Relaxed structures from a DFT study of these cases:
- rutile TiO2 with 1 Sc for Ti and 1 V for Ti in 8 formula units; lowest arrangement found, stress-free
- anatase TiO2 with 1 Sc for Ti and 1 V for Ti in 8 formula units; lowest arrangement found, stress-free
- α-PbO2-type TiO2 with 1 Sc for Ti and 1 V for Ti in 8 formula units; lowest arrangement found, stress-free

They can include metastable forms, forms that only their symmetry keeps from distorting, and reference structures, such as a clean host or a free molecule. Many lattices were held, and may come from another functional. Learned potentials proposed many of the starting structures, and made any amorphous part.

A crystal, started in the rutile structure (ScTi6VO16), loosely relaxed in PBEsol with the lattice free:
{"group": "Cm", "cell": {"a": 13.605, "b": 6.424, "c": 6.673, "beta": 119.28}, "sites": [["O", "2a", 0.1306, 0.5, 0.4384], ["O", "2a", 0.1307, 0, 0.3164], ["O", "2a", 0.1316, 0.5, 0.8267], ["O", "2a", 0.1362, 0, 0.9384], ["O", "2a", 0.3681, 0, 0.1793], ["O", "2a", 0.3786, 0.5, 0.0695], ["O", "2a", 0.3808, 0, 0.572], ["O", "2a", 0.3814, 0.5, 0.6979], ["O", "4b", 0.0031, 0.3049, 0.0054], ["O", "4b", 0.0146, 0.201, 0.5104], ["O", "4b", 0.2442, 0.2921, 0.2472], ["O", "4b", 0.2569, 0.1951, 0.7501], ["Sc", "2a", 0.3801, 0.5, 0.3879], ["Ti", "2a", 0.0111, 0.5, 0.5336], ["Ti", "2a", 0.1285, 0.5, 0.1544], ["Ti", "2a", 0.1303, 0, 0.59], ["Ti", "2a", 0.2553, 0.5, 0.7577], ["Ti", "2a", 0.3788, 0, 0.8465], ["Ti", "2a", 0.496, 0.5, 0.0065], ["V", "2a", 0.2492, 0, 0.2058]]}

A crystal, started in the rutile structure (ScTi6VO16), loosely relaxed in PBEsol with the lattice free:
{"group": "Cm", "cell": {"a": 9.275, "b": 11.837, "c": 6.539, "beta": 134.81}, "sites": [["O", "2a", 0.3062, 0.5, 0.1798], ["O", "2a", 0.3194, 0, 0.1911], ["O", "2a", 0.4304, 0.5, 0.8059], ["O", "2a", 0.4317, 0, 0.8028], ["O", "4b", 0.1153, 0.3848, 0.3001], ["O", "4b", 0.1161, 0.1365, 0.6942], ["O", "4b", 0.1161, 0.1355, 0.2931], ["O", "4b", 0.118, 0.3817, 0.6824], ["O", "4b", 0.3097, 0.2509, 0.1857], ["O", "4b", 0.4196, 0.2469, 0.7957], ["Sc", "2a", 0.1219, 0, 0.5023], ["Ti", "4b", 0.0912, 0.1316, 0.9756], ["Ti", "4b", 0.1002, 0.2471, 0.483], ["Ti", "4b", 0.1203, 0.3787, 0.9699], ["V", "2a", 0.0807, 0.5, 0.427]]}

A crystal, started in the rutile structure (16 O, 1 Sc, 6 Ti and 1 V atoms), relaxed in PBEsol with the lattice free:
24
Lattice="4.6065 4.602 0.0115 4.6608 -4.6562 0.0005 -4.6415 0.02 -5.9219" pbc="T T T"
O -1.414 -1.424 -5.859
Ti 0.02 0.18 -5.909
O 1.424 1.441 -5.886
O 1.399 -3.236 -5.806
O 3.259 -1.387 -5.799
Ti 2.227 -2.239 -4.466
V 2.596 2.262 -4.458
O 0.916 -0.876 -4.436
O -0.901 0.923 -4.438
O 3.704 0.945 -4.432
O 0.871 3.756 -4.413
O 3.222 3.213 -3.152
O 1.414 1.432 -3.134
Ti 0.091 0.16 -3.005
O 1.435 -3.219 -2.923
O 3.235 -1.42 -2.918
Ti 4.703 -0.16 -2.888
O 3.777 -3.744 -1.492
Ti 2.382 -2.426 -1.535
O 0.924 -0.888 -1.502
O 3.78 0.856 -1.471
Sc 2.33 2.3 -1.478
O 5.524 -0.9 -1.443
Ti 0.129 -0.127 -0.023

A crystal, started in the rutile structure (16 O, 1 Sc, 6 Ti and 1 V atoms), relaxed in r2SCAN+rVV10 with the lattice free:
24
Lattice="4.5998 4.5965 0.011 4.6464 -4.643 0.0012 -4.6309 0.0169 -5.9442" pbc="T T T"
O -1.411 -1.421 -5.878
Ti 0.023 0.173 -5.931
O 1.422 1.439 -5.912
O 1.39 -3.229 -5.828
O 3.252 -1.377 -5.823
Ti 2.234 -2.242 -4.483
O 0.916 -0.875 -4.453
O -0.9 0.927 -4.456
V 2.589 2.271 -4.474
O 3.69 0.949 -4.447
O 0.876 3.744 -4.431
O 3.218 3.211 -3.164
O 1.41 1.43 -3.142
Ti 0.093 0.158 -3.018
O 1.426 -3.211 -2.936
O 3.226 -1.413 -2.931
Ti 4.69 -0.154 -2.899
O 3.764 -3.732 -1.5
Ti 2.365 -2.418 -1.54
O 0.923 -0.886 -1.505
O 5.511 -0.893 -1.452
O 3.772 0.855 -1.473
Sc 2.326 2.297 -1.483
Ti 0.129 -0.122 -0.02

A crystal, started in the rutile structure (16 O, 1 Sc, 6 Ti and 1 V atoms), relaxed in LDA with the lattice free:
24
Lattice="4.5577 4.5541 0.0091 4.6074 -4.6037 -0.0007 -4.5879 0.0185 -5.8747" pbc="T T T"
Ti 0.011 0.155 -5.867
O 1.384 -3.203 -5.766
O -1.395 -1.398 -5.817
O 3.229 -1.366 -5.758
O 1.411 1.426 -5.834
Ti 2.221 -2.222 -4.425
O 0.906 -0.868 -4.403
O -0.9 0.92 -4.402
O 3.669 0.932 -4.401
V 2.543 2.234 -4.42
O 0.883 3.702 -4.382
O 1.401 1.418 -3.119
O 3.195 3.19 -3.127
Ti 0.074 0.141 -2.979
O 1.416 -3.185 -2.901
O 3.204 -1.399 -2.899
Ti 4.66 -0.141 -2.878
O 3.736 -3.698 -1.475
Ti 2.35 -2.379 -1.51
O 0.921 -0.884 -1.497
O 3.737 0.851 -1.468
Sc 2.306 2.279 -1.469
O 5.466 -0.888 -1.43
Ti 0.127 -0.114 -0.021

A crystal, started in the columbite structure (ScTi6VO16), loosely relaxed in PBEsol with the lattice free:
{"group": "C2", "cell": {"a": 9.11, "b": 11.064, "c": 4.896, "beta": 90.28}, "sites": [["O", "4c", 0.1118, 0.4249, 0.3176], ["O", "4c", 0.112, 0.0465, 0.8316], ["O", "4c", 0.1155, 0.9293, 0.3302], ["O", "4c", 0.1189, 0.5443, 0.851], ["O", "4c", 0.1236, 0.3043, 0.8397], ["O", "4c", 0.1342, 0.1795, 0.3349], ["O", "4c", 0.1362, 0.798, 0.8263], ["O", "4c", 0.1498, 0.688, 0.3191], ["Sc", "2b", 0, 0.5764, 0.5], ["Ti", "2a", 0, 0.9043, 0], ["Ti", "2b", 0, 0.0775, 0.5], ["Ti", "4c", 0.2466, 0.8245, 0.5045], ["Ti", "4c", 0.2489, 0.6482, 0.9964], ["V", "2a", 0, 0.3984, 0]]}

A crystal, started in the columbite structure (ScTi6VO16), loosely relaxed in PBEsol with the lattice free:
{"group": "C2", "cell": {"a": 9.131, "b": 11.085, "c": 4.885, "beta": 90.24}, "sites": [["O", "4c", 0.1086, 0.4407, 0.3167], ["O", "4c", 0.1134, 0.5561, 0.8276], ["O", "4c", 0.1157, 0.0631, 0.8305], ["O", "4c", 0.1218, 0.9407, 0.3525], ["O", "4c", 0.1241, 0.3133, 0.8414], ["O", "4c", 0.1333, 0.1881, 0.3348], ["O", "4c", 0.1363, 0.692, 0.3251], ["O", "4c", 0.1491, 0.8023, 0.8263], ["Sc", "2a", 0, 0.9134, 0], ["Ti", "2b", 0, 0.0853, 0.5], ["Ti", "2b", 0, 0.5904, 0.5], ["Ti", "4c", 0.2484, 0.8355, 0.5104], ["Ti", "4c", 0.2488, 0.6573, 0.9878], ["V", "2a", 0, 0.4068, 0]]}

A crystal, started in the columbite structure (16 O, 1 Sc, 6 Ti and 1 V atoms), loosely relaxed in PBEsol with the lattice free:
24
Lattice="-0.0189 -0.0028 4.8917 4.5483 5.516 -0.0205 -4.5738 5.5372 0.0144" pbc="T T T"
O 3.513 4.827 0.323
O -1.283 2.138 0.385
O -1.082 4.866 0.365
O -1.216 7.661 0.515
Ti -0.023 0.972 1.203
Ti 2.222 3.689 1.158
Ti -0.006 6.499 1.217
Ti -2.268 3.754 1.295
O 1.187 2.138 1.943
O 1.069 4.838 2.037
O 1.241 7.651 2.022
O -3.548 4.89 2.149
O -1.274 3.415 2.85
O -0.962 6.103 2.79
O 3.474 6.156 2.814
O -1.168 9.044 2.885
Ti -0.011 4.618 3.634
Ti 2.286 7.264 3.624
Sc -2.316 7.288 3.678
V -0.026 10.047 3.719
O 1.23 3.458 4.475
O -3.665 6.091 4.545
O 1.029 6.175 4.476
O 1.112 8.976 4.452

A crystal, started in the columbite structure (16 O, 1 Sc, 6 Ti and 1 V atoms), relaxed in PBEsol with the lattice free:
24
Lattice="0.0284 -0.0027 4.8857 4.5846 5.5457 0.0232 -4.5459 5.5137 -0.0294" pbc="T T T"
O -1.328 2.195 0.34
O -1.233 7.654 0.347
O -1.015 4.905 0.398
O 3.541 4.888 0.422
Ti -2.261 3.741 1.163
Ti 2.33 3.779 1.244
Ti 0.07 6.529 1.173
Sc 0.01 1.003 1.25
O -3.485 4.847 2.035
O 1.245 7.65 2.042
O 1.052 4.913 2.069
O 1.389 2.197 2.201
O -1.191 3.424 2.801
O -1.172 8.95 2.836
O -1.052 6.236 2.879
O 3.547 6.194 2.985
V -2.216 7.289 3.632
Ti 0.021 10.077 3.614
Ti 0.053 4.512 3.686
Ti 2.334 7.386 3.679
O -3.324 6.222 4.368
O 1.063 6.198 4.486
O 1.27 9.009 4.489
O 1.262 3.414 4.555

A crystal, started in the columbite structure (16 O, 1 Sc, 6 Ti and 1 V atoms), loosely relaxed in r2SCAN+rVV10 with the lattice free:
24
Lattice="0.0286 -0.0029 4.892 4.582 5.5451 0.0233 -4.5451 5.5146 -0.0299" pbc="T T T"
O -1.323 2.202 0.332
O -1.232 7.658 0.346
O -1.02 4.908 0.395
O 3.534 4.892 0.421
Ti -2.264 3.742 1.165
Ti 2.332 3.78 1.246
Ti 0.07 6.528 1.174
Sc 0.01 1.011 1.252
O -3.479 4.854 2.038
O 1.241 7.654 2.043
O 1.054 4.916 2.075
O 1.386 2.201 2.213
O -1.187 3.418 2.8
O -1.167 8.948 2.838
O -1.057 6.235 2.881
O 3.538 6.189 2.983
V -2.216 7.285 3.636
Ti 0.021 10.078 3.619
Ti 0.053 4.508 3.692
Ti 2.331 7.382 3.683
O -3.32 6.221 4.374
O 1.063 6.193 4.495
O 1.263 9.004 4.495
O 1.258 3.409 4.567

A crystal, started in the columbite structure (16 O, 1 Sc, 6 Ti and 1 V atoms), loosely relaxed in LDA with the lattice free:
24
Lattice="0.0307 -0.0021 4.8496 4.5456 5.4824 0.026 -4.5134 5.4559 -0.0308" pbc="T T T"
O -1.315 2.174 0.334
O -1.23 7.57 0.346
O 3.514 4.835 0.421
O -1.008 4.856 0.397
Sc 0.012 0.997 1.237
Ti -2.251 3.695 1.157
Ti 2.311 3.733 1.241
Ti 0.061 6.449 1.17
O -3.459 4.803 2.017
O 1.234 7.573 2.026
O 1.042 4.863 2.052
O 1.376 2.173 2.185
O -1.183 3.387 2.778
O -1.168 8.846 2.819
O -1.04 6.165 2.859
O 3.516 6.121 2.96
V -2.201 7.218 3.609
Ti 0.02 9.979 3.592
Ti 0.051 4.47 3.663
Ti 2.309 7.309 3.65
O -3.305 6.145 4.333
O 1.257 3.367 4.522
O 1.053 6.125 4.45
O 1.258 8.906 4.456
